ScFeBC (P4/nmm)

ScFeBC was modelled from HfFeBC (P4/nmm; itself a constructed crystal) by replacing Hf by Sc.

Structure relaxed by PBEsol in the program VASP. Relaxed separately: the machine-learned potential MACE-MPA-0.

Computing times, on virtual CPUs of a shared Intel Xeon server
Method | k-points | One run
PBEsol (VASP) | 11×11×5 | not given
MS2 (GPAW) | 11×11×5 | 6.8 min on 4 CPUs
MACE-MPA-0 | n/a | under 1 s on 1 CPU
PBEsol+DMFT (w2dynamics) | 14×14×6 | not given
One run is the wall time to compute the 8-atom cell from scratch, at fixed geometry with those k-points, plus any analysis of its bands, orbitals and charges, which differs between methods. DMFT's k-points and times are for primitive cells, which can have fewer atoms, and one run covers its bands and all the iterations of its loop.

The formation energy's elemental references include diamond-cubic C. The anisotropy is the energy with the spins across an axis, as a mean over such directions, less that with them along it. Here that axis is the crystal's main axis of symmetry. It is the spin-orbit part alone, with no dipolar or shape energy, for a perfectly ordered crystal at 0 K, from the magnetic force theorem on a finer k-mesh than the one listed (in the first method, 20×20×8). In tests on 17 metals, PBEsol gave the measured sign for 16, but came within a factor of two for only 10. Bulk ScFeBC was computed with parallel spins. At its relaxed geometry under PBEsol, the lower of two antiparallel starts ends about 20 meV per magnetic atom higher, and no other order was tried.

The crystal is tetragonal (P4/nmm). Its primitive cell in extended XYZ format, in Å:
8
Lattice="-3.3083 0 0 0 -3.3083 0 0 0 7.7158" pbc="T T T"
B -1.654 0 6.376
B 0 -1.654 1.34
C -1.654 0 4.897
C 0 -1.654 2.819
Fe 0 0 0
Fe -1.654 -1.654 0
Sc -1.654 0 2.688
Sc 0 -1.654 5.028

Method | Formation energy (eV/atom) | Spin moment per atom (μB) | Volume per atom (Å³) | Magnetocrystalline anisotropy (positive for an easy axis), in meV/atom
PBEsol | −0.458 | 0.42 | 10.56 | 0.032
MACE-MPA-0 | −0.442 | n/a | 10.91 | n/a

It has no band gap in PBEsol. Dynamical mean-field theory (PBEsol+DMFT in w2dynamics; U = 6.6 eV and J = 0.82 eV on Fe d) describes the paramagnet at 600 K. Such results depend on U and J. The paramagnet is a metal whose quasiparticles are damped, so its mass enhancement is rough. It has a mass enhancement of 2.7 and unscreened d moments of up to 1.2 μB.

At 0 K, MACE-MPA-0 finds no imaginary vibration in a supercell of 32 atoms.